Relaxed structures from a DFT study of SiHCl3 adsorbed on Si(100)-(2×1), with one F on each dimer atom

They can include metastable forms and reference structures, such as a clean host or a free molecule. Learned potentials proposed many of the starting structures, and made any amorphous part.

A slab (Cl3F8H17Si57), relaxed in r2SCAN+rVV10 with the first 32 atoms held:
85
Lattice="10.8715 0 0 0 10.8715 0 0 0 31" pbc="T T F"
H 0.805 0.805 5.004
H 6.24 0.804 5
H 1.912 1.912 5.004
H 7.35 1.914 5
H 3.523 3.523 5.004
H 8.957 3.522 5
H 4.63 4.63 5.004
H 10.068 4.632 5
H 0.804 6.24 5
H 6.241 6.241 5.004
H 7.348 7.348 5.004
H 1.914 7.35 5
H 3.522 8.957 5
H 8.959 8.959 5.004
H 4.632 10.068 5
H 10.066 10.066 5.004
Si 0 0 5.927
Si 5.436 0 5.927
Si 2.718 2.718 5.927
Si 8.154 2.718 5.927
Si 0 5.436 5.927
Si 5.436 5.436 5.927
Si 2.718 8.154 5.927
Si 8.154 8.154 5.927
Si 4.077 1.359 7.286
Si 9.513 1.359 7.286
Si 1.359 4.077 7.286
Si 6.795 4.077 7.286
Si 4.077 6.795 7.286
Si 9.513 6.795 7.286
Si 1.359 9.513 7.286
Si 6.795 9.513 7.286
Si 8.134 0.02 8.642
Si 5.456 2.698 8.643
Si 10.851 2.74 8.643
Si 8.174 5.416 8.642
Si 2.698 5.456 8.643
Si 0.02 8.134 8.643
Si 5.415 8.174 8.643
Si 2.738 10.852 8.642
Si 1.361 1.362 9.927
Si 4.076 4.077 9.93
Si 6.793 6.793 9.927
Si 9.513 9.513 9.929
Si 6.795 1.359 10.069
Si 9.513 4.079 10.071
Si 1.358 6.796 10.071
Si 4.075 9.513 10.071
Si 0.003 0.002 11.251
Si 2.718 2.719 11.258
Si 5.435 5.436 11.257
Si 8.152 8.151 11.251
Si 8.155 2.717 11.461
Si 10.87 5.441 11.465
Si 2.713 8.156 11.465
Si 5.437 10.87 11.461
Si 9.575 1.3 12.722
Si 4.021 1.415 12.727
Si 1.414 4.022 12.728
Si 6.739 4.133 12.726
Si 4.132 6.74 12.728
Si 9.451 6.859 12.729
Si 6.854 9.451 12.722
Si 1.295 9.575 12.729
Si 2.218 0.503 13.934
Si 0.504 2.216 13.933
Si 4.933 3.221 13.931
Si 3.221 4.933 13.93
Si 7.651 5.936 13.934
Si 5.938 7.65 13.932
Si 10.368 8.658 13.945
Si 8.638 10.388 13.94
F 8.121 0.033 15.364
F 2.629 0.113 15.432
F 0.114 2.618 15.434
F 5.319 2.835 15.437
F 2.831 5.323 15.435
F 8.041 5.524 15.432
F 5.536 8.04 15.434
F 10.864 8.163 15.392
Cl 8.266 8.384 17.226
Cl 10.637 10.758 17.233
H 0.075 8.076 18.242
Si 9.911 9.11 18.188
Cl 9.366 9.648 20.065

A slab (Cl3F8H17Si57), relaxed in r2SCAN+rVV10 with the first 32 atoms held:
85
Lattice="10.8715 0 0 0 10.8715 0 0 0 31" pbc="T T F"
H 0.805 0.805 5.004
H 6.24 0.804 5
H 1.912 1.912 5.004
H 7.35 1.914 5
H 3.523 3.523 5.004
H 8.957 3.522 5
H 4.63 4.63 5.004
H 10.068 4.632 5
H 0.804 6.24 5
H 6.241 6.241 5.004
H 7.348 7.348 5.004
H 1.914 7.35 5
H 3.522 8.957 5
H 8.959 8.959 5.004
H 4.632 10.068 5
H 10.066 10.066 5.004
Si 0 0 5.927
Si 5.436 0 5.927
Si 2.718 2.718 5.927
Si 8.154 2.718 5.927
Si 0 5.436 5.927
Si 5.436 5.436 5.927
Si 2.718 8.154 5.927
Si 8.154 8.154 5.927
Si 4.077 1.359 7.286
Si 9.513 1.359 7.286
Si 1.359 4.077 7.286
Si 6.795 4.077 7.286
Si 4.077 6.795 7.286
Si 9.513 6.795 7.286
Si 1.359 9.513 7.286
Si 6.795 9.513 7.286
Si 8.134 0.02 8.642
Si 5.456 2.698 8.644
Si 10.852 2.739 8.642
Si 8.174 5.415 8.643
Si 2.698 5.456 8.643
Si 0.021 8.133 8.643
Si 5.415 8.174 8.642
Si 2.739 10.852 8.643
Si 1.362 1.362 9.927
Si 4.077 4.077 9.931
Si 6.792 6.793 9.927
Si 9.513 9.512 9.928
Si 6.796 1.358 10.069
Si 9.513 4.077 10.07
Si 1.36 6.795 10.07
Si 4.077 9.512 10.071
Si 0.003 0.003 11.25
Si 2.718 2.719 11.259
Si 5.435 5.436 11.258
Si 8.151 8.151 11.251
Si 8.156 2.716 11.461
Si 0 5.438 11.463
Si 2.717 8.154 11.463
Si 5.439 10.87 11.462
Si 9.575 1.298 12.723
Si 4.022 1.414 12.727
Si 1.414 4.021 12.732
Si 6.74 4.132 12.726
Si 4.133 6.74 12.731
Si 9.452 6.856 12.724
Si 6.856 9.451 12.725
Si 1.298 9.574 12.724
Si 2.219 0.501 13.932
Si 0.505 2.212 13.934
Si 4.934 3.22 13.931
Si 3.222 4.933 13.933
Si 7.654 5.935 13.932
Si 5.942 7.649 13.934
Si 10.373 8.652 13.935
Si 8.646 10.381 13.94
F 8.156 0.004 15.381
F 2.626 0.112 15.431
F 0.116 2.602 15.439
F 5.322 2.833 15.436
F 2.836 5.319 15.439
F 8.043 5.524 15.431
F 5.549 8.038 15.439
F 10.863 8.162 15.381
Cl 8.303 8.337 17.288
Cl 10.683 10.695 17.314
Si 9.891 9.103 18.309
Cl 0.43 7.674 18.564
H 9.418 9.566 19.616

A slab (Cl3F8H17Si57), relaxed in r2SCAN+rVV10 with the first 32 atoms held:
85
Lattice="10.8715 0 0 0 10.8715 0 0 0 31" pbc="T T F"
H 0.805 0.805 5.004
H 6.24 0.804 5
H 1.912 1.912 5.004
H 7.35 1.914 5
H 3.523 3.523 5.004
H 8.957 3.522 5
H 4.63 4.63 5.004
H 10.068 4.632 5
H 0.804 6.24 5
H 6.241 6.241 5.004
H 7.348 7.348 5.004
H 1.914 7.35 5
H 3.522 8.957 5
H 8.959 8.959 5.004
H 4.632 10.068 5
H 10.066 10.066 5.004
Si 0 0 5.927
Si 5.436 0 5.927
Si 2.718 2.718 5.927
Si 8.154 2.718 5.927
Si 0 5.436 5.927
Si 5.436 5.436 5.927
Si 2.718 8.154 5.927
Si 8.154 8.154 5.927
Si 4.077 1.359 7.286
Si 9.513 1.359 7.286
Si 1.359 4.077 7.286
Si 6.795 4.077 7.286
Si 4.077 6.795 7.286
Si 9.513 6.795 7.286
Si 1.359 9.513 7.286
Si 6.795 9.513 7.286
Si 8.128 0.021 8.641
Si 5.454 2.698 8.644
Si 10.858 2.737 8.644
Si 2.699 5.45 8.644
Si 8.175 5.417 8.642
Si 0.02 8.132 8.642
Si 5.416 8.18 8.641
Si 2.738 10.854 8.645
Si 1.368 1.363 9.938
Si 4.073 4.069 9.938
Si 6.796 6.803 9.922
Si 9.505 9.511 9.922
Si 6.788 1.356 10.072
Si 9.519 4.077 10.066
Si 1.36 6.789 10.067
Si 4.08 9.519 10.072
Si 10.859 0.004 11.239
Si 5.432 5.449 11.239
Si 2.731 2.705 11.29
Si 8.154 8.153 11.259
Si 8.156 2.717 11.448
Si 5.431 0.004 11.48
Si 0.007 5.43 11.466
Si 2.72 8.152 11.45
Si 9.565 1.302 12.72
Si 1.42 4.016 12.746
Si 6.741 4.146 12.688
Si 4.133 6.74 12.722
Si 9.461 6.848 12.727
Si 6.851 9.454 12.733
Si 1.291 9.568 12.691
Si 4.031 1.409 12.791
Si 2.187 0.476 13.933
Si 0.492 2.21 13.94
Si 4.967 3.25 13.938
Si 3.228 4.939 13.941
Si 7.652 5.931 13.919
Si 5.941 7.643 13.93
Si 10.375 8.658 13.92
Si 8.66 10.367 13.928
F 0.057 2.598 15.432
F 5.5 2.959 15.418
F 2.836 5.363 15.435
F 8.036 5.527 15.42
F 5.553 8.014 15.439
F 10.781 8.278 15.423
F 2.481 10.817 15.42
F 8.282 10.753 15.437
Cl 5.299 0.196 16.866
Cl 2.911 2.555 17.113
Si 3.789 0.939 18.005
H 2.777 10.776 18.226
Cl 4.552 1.543 19.784

A slab (Cl3F8H17Si57), relaxed in r2SCAN+rVV10 with the first 32 atoms held:
85
Lattice="10.8715 0 0 0 10.8715 0 0 0 31" pbc="T T F"
H 0.805 0.805 5.004
H 6.24 0.804 5
H 1.912 1.912 5.004
H 7.35 1.914 5
H 3.523 3.523 5.004
H 8.957 3.522 5
H 4.63 4.63 5.004
H 10.068 4.632 5
H 0.804 6.24 5
H 6.241 6.241 5.004
H 7.348 7.348 5.004
H 1.914 7.35 5
H 3.522 8.957 5
H 8.959 8.959 5.004
H 4.632 10.068 5
H 10.066 10.066 5.004
Si 0 0 5.927
Si 5.436 0 5.927
Si 2.718 2.718 5.927
Si 8.154 2.718 5.927
Si 0 5.436 5.927
Si 5.436 5.436 5.927
Si 2.718 8.154 5.927
Si 8.154 8.154 5.927
Si 4.077 1.359 7.286
Si 9.513 1.359 7.286
Si 1.359 4.077 7.286
Si 6.795 4.077 7.286
Si 4.077 6.795 7.286
Si 9.513 6.795 7.286
Si 1.359 9.513 7.286
Si 6.795 9.513 7.286
Si 8.134 0.015 8.643
Si 5.455 2.697 8.642
Si 10.851 2.743 8.64
Si 8.174 5.418 8.644
Si 2.693 5.456 8.641
Si 0.019 8.134 8.644
Si 5.421 8.173 8.643
Si 2.74 10.852 8.643
Si 1.361 1.367 9.922
Si 4.07 4.076 9.923
Si 6.801 6.799 9.936
Si 9.509 9.506 9.937
Si 6.795 1.353 10.066
Si 9.516 4.082 10.071
Si 1.354 6.793 10.072
Si 4.082 9.512 10.067
Si 10.869 0.013 11.24
Si 5.423 5.44 11.241
Si 2.719 2.718 11.259
Si 8.165 8.142 11.285
Si 8.155 2.715 11.45
Si 10.868 5.44 11.477
Si 2.72 8.153 11.452
Si 5.441 10.865 11.466
Si 9.569 1.306 12.722
Si 4.023 1.411 12.727
Si 1.417 4.021 12.732
Si 6.727 4.13 12.691
Si 4.131 6.739 12.725
Si 6.856 9.452 12.743
Si 1.304 9.581 12.693
Si 9.462 6.842 12.781
Si 2.212 0.497 13.922
Si 0.504 2.213 13.929
Si 4.939 3.22 13.92
Si 3.227 4.93 13.93
Si 7.627 5.906 13.934
Si 5.935 7.643 13.94
Si 10.394 8.681 13.929
Si 8.662 10.377 13.94
F 2.595 0.094 15.425
F 0.117 2.597 15.436
F 5.343 2.837 15.422
F 2.853 5.313 15.44
F 7.931 5.385 15.417
F 5.52 8.034 15.437
F 0.043 8.369 15.413
F 8.27 10.808 15.431
Cl 10.697 5.606 16.929
Cl 8.312 7.966 17.159
Si 9.844 7.015 18.119
Cl 0.362 8.381 18.677
H 9.294 6.361 19.309

A slab (Cl3F8H17Si57), relaxed in r2SCAN+rVV10 with the first 32 atoms held:
85
Lattice="10.8715 0 0 0 10.8715 0 0 0 31" pbc="T T F"
H 0.805 0.805 5.004
H 6.24 0.804 5
H 1.912 1.912 5.004
H 7.35 1.914 5
H 3.523 3.523 5.004
H 8.957 3.522 5
H 4.63 4.63 5.004
H 10.068 4.632 5
H 0.804 6.24 5
H 6.241 6.241 5.004
H 7.348 7.348 5.004
H 1.914 7.35 5
H 3.522 8.957 5
H 8.959 8.959 5.004
H 4.632 10.068 5
H 10.066 10.066 5.004
Si 0 0 5.927
Si 5.436 0 5.927
Si 2.718 2.718 5.927
Si 8.154 2.718 5.927
Si 0 5.436 5.927
Si 5.436 5.436 5.927
Si 2.718 8.154 5.927
Si 8.154 8.154 5.927
Si 4.077 1.359 7.286
Si 9.513 1.359 7.286
Si 1.359 4.077 7.286
Si 6.795 4.077 7.286
Si 4.077 6.795 7.286
Si 9.513 6.795 7.286
Si 1.359 9.513 7.286
Si 6.795 9.513 7.286
Si 8.134 0.024 8.644
Si 5.462 2.698 8.64
Si 10.852 2.736 8.646
Si 8.175 5.407 8.64
Si 2.699 5.457 8.643
Si 0.02 8.141 8.642
Si 5.415 8.172 8.643
Si 2.73 10.853 8.644
Si 1.351 1.354 9.941
Si 4.086 4.077 9.923
Si 6.793 6.782 9.92
Si 9.519 9.526 9.933
Si 6.801 1.367 10.075
Si 9.508 4.068 10.075
Si 1.357 6.802 10.065
Si 4.069 9.513 10.065
Si 2.735 2.711 11.242
Si 8.163 8.139 11.225
Si 10.854 0.017 11.293
Si 5.439 5.431 11.261
Si 5.43 0.005 11.445
Si 10.869 5.438 11.448
Si 8.159 2.715 11.492
Si 2.711 8.16 11.465
Si 4.027 1.415 12.732
Si 1.43 4.025 12.685
Si 6.739 4.137 12.747
Si 4.127 6.738 12.723
Si 9.456 6.853 12.715
Si 6.848 9.44 12.666
Si 1.297 9.574 12.743
Si 9.555 1.308 12.804
Si 2.217 0.511 13.942
Si 0.533 2.252 13.928
Si 4.932 3.223 13.944
Si 3.215 4.931 13.923
Si 7.649 5.96 13.929
Si 5.938 7.662 13.905
Si 10.361 8.651 13.939
Si 8.613 10.324 13.925
F 2.608 0.131 15.448
F 0.277 2.791 15.421
F 2.802 5.317 15.422
F 5.561 8.071 15.406
F 10.744 8.253 15.443
F 8.055 10.547 15.412
F 5.301 2.839 15.455
F 8.473 2.314 15.687
Cl 8.137 5.579 15.897
Si 8.854 2.062 17.212
Cl 10.227 0.568 17.34
H 9.411 3.295 17.765
Cl 7.16 1.54 18.175

A slab (Cl3F8H17Si57), relaxed in r2SCAN+rVV10 with the first 32 atoms held:
85
Lattice="10.8715 0 0 0 10.8715 0 0 0 31" pbc="T T F"
H 0.805 0.805 5.004
H 6.24 0.804 5
H 1.912 1.912 5.004
H 7.35 1.914 5
H 3.523 3.523 5.004
H 8.957 3.522 5
H 4.63 4.63 5.004
H 10.068 4.632 5
H 0.804 6.24 5
H 6.241 6.241 5.004
H 7.348 7.348 5.004
H 1.914 7.35 5
H 3.522 8.957 5
H 8.959 8.959 5.004
H 4.632 10.068 5
H 10.066 10.066 5.004
Si 0 0 5.927
Si 5.436 0 5.927
Si 2.718 2.718 5.927
Si 8.154 2.718 5.927
Si 0 5.436 5.927
Si 5.436 5.436 5.927
Si 2.718 8.154 5.927
Si 8.154 8.154 5.927
Si 4.077 1.359 7.286
Si 9.513 1.359 7.286
Si 1.359 4.077 7.286
Si 6.795 4.077 7.286
Si 4.077 6.795 7.286
Si 9.513 6.795 7.286
Si 1.359 9.513 7.286
Si 6.795 9.513 7.286
Si 8.133 0.018 8.644
Si 5.457 2.691 8.642
Si 10.855 2.737 8.643
Si 8.173 5.42 8.642
Si 2.698 5.453 8.641
Si 0.017 8.135 8.643
Si 5.416 8.179 8.642
Si 2.74 10.854 8.643
Si 1.365 1.36 9.933
Si 4.073 4.066 9.923
Si 6.798 6.806 9.929
Si 9.508 9.511 9.935
Si 6.792 1.351 10.075
Si 9.511 4.076 10.063
Si 1.358 6.796 10.065
Si 4.085 9.523 10.072
Si 5.433 5.433 11.228
Si 0.004 -0.001 11.254
Si 2.725 2.711 11.27
Si 8.143 8.167 11.276
Si 2.72 8.162 11.447
Si 5.439 0.001 11.49
Si 8.154 2.713 11.453
Si 10.867 5.436 11.453
Si 9.571 1.302 12.721
Si 1.406 4.021 12.72
Si 6.737 4.138 12.699
Si 4.135 6.738 12.688
Si 9.458 6.851 12.724
Si 1.311 9.572 12.723
Si 4.027 1.419 12.764
Si 6.846 9.459 12.777
Si 2.211 0.501 13.946
Si 0.499 2.216 13.931
Si 4.923 3.269 13.913
Si 3.203 4.96 13.907
Si 7.647 5.933 13.913
Si 5.922 7.62 13.933
Si 10.385 8.648 13.925
Si 8.684 10.366 13.94
F 0.098 2.608 15.432
F 5.324 3.01 15.447
F 2.819 5.349 15.412
F 8.025 5.529 15.417
F 10.775 8.26 15.429
F 2.562 0.094 15.454
F 8.398 10.771 15.468
F 5.651 0.276 15.738
Cl 5.356 7.932 15.882
H 7.001 1.847 17.134
Si 5.999 0.787 17.207
Cl 4.282 1.438 18.053
Cl 6.728 10.104 18.28

A slab (Cl3F8H17Si57), relaxed in r2SCAN+rVV10 with the first 32 atoms held:
85
Lattice="10.8715 0 0 0 10.8715 0 0 0 31" pbc="T T F"
H 0.805 0.805 5.004
H 6.24 0.804 5
H 1.912 1.912 5.004
H 7.35 1.914 5
H 3.523 3.523 5.004
H 8.957 3.522 5
H 4.63 4.63 5.004
H 10.068 4.632 5
H 0.804 6.24 5
H 6.241 6.241 5.004
H 7.348 7.348 5.004
H 1.914 7.35 5
H 3.522 8.957 5
H 8.959 8.959 5.004
H 4.632 10.068 5
H 10.066 10.066 5.004
Si 0 0 5.927
Si 5.436 0 5.927
Si 2.718 2.718 5.927
Si 8.154 2.718 5.927
Si 0 5.436 5.927
Si 5.436 5.436 5.927
Si 2.718 8.154 5.927
Si 8.154 8.154 5.927
Si 4.077 1.359 7.286
Si 9.513 1.359 7.286
Si 1.359 4.077 7.286
Si 6.795 4.077 7.286
Si 4.077 6.795 7.286
Si 9.513 6.795 7.286
Si 1.359 9.513 7.286
Si 6.795 9.513 7.286
Si 8.133 0.025 8.642
Si 5.456 2.7 8.643
Si 10.846 2.739 8.642
Si 8.171 5.417 8.642
Si 2.702 5.456 8.643
Si 0.022 8.135 8.642
Si 5.416 8.172 8.645
Si 2.739 10.847 8.64
Si 1.354 1.351 9.918
Si 4.083 4.081 9.933
Si 6.792 6.791 9.934
Si 9.514 9.518 9.924
Si 6.794 1.364 10.072
Si 9.503 4.076 10.071
Si 1.366 6.798 10.067
Si 4.077 9.511 10.072
Si 2.711 2.711 11.232
Si 8.153 8.163 11.244
Si 0 0.001 11.258
Si 5.44 5.434 11.276
Si -0.001 5.439 11.445
Si 5.435 0.004 11.46
Si 8.141 2.726 11.477
Si 2.724 8.15 11.471
Si 9.566 1.306 12.727
Si 4.009 1.423 12.712
Si 1.412 4.013 12.692
Si 4.142 6.738 12.748
Si 9.46 6.861 12.702
Si 6.851 9.457 12.721
Si 1.304 9.569 12.73
Si 6.731 4.138 12.772
Si 2.211 0.511 13.925
Si 0.501 2.224 13.922
Si 4.897 3.22 13.947
Si 3.177 4.942 13.928
Si 7.681 5.956 13.94
Si 10.367 8.655 13.925
Si 8.656 10.368 13.925
Si 5.952 7.66 13.951
F 2.607 0.134 15.432
F 0.118 2.622 15.427
F 5.249 2.726 15.436
F 8.208 5.595 15.41
F 5.566 8.119 15.436
F 10.746 8.259 15.431
F 8.266 10.755 15.431
Cl 2.453 5.49 15.787
F 5.585 5.345 16.103
Si 5.503 4.965 17.653
H 4.383 4.049 17.856
Cl 7.248 4.093 18.169
Cl 5.221 6.69 18.665
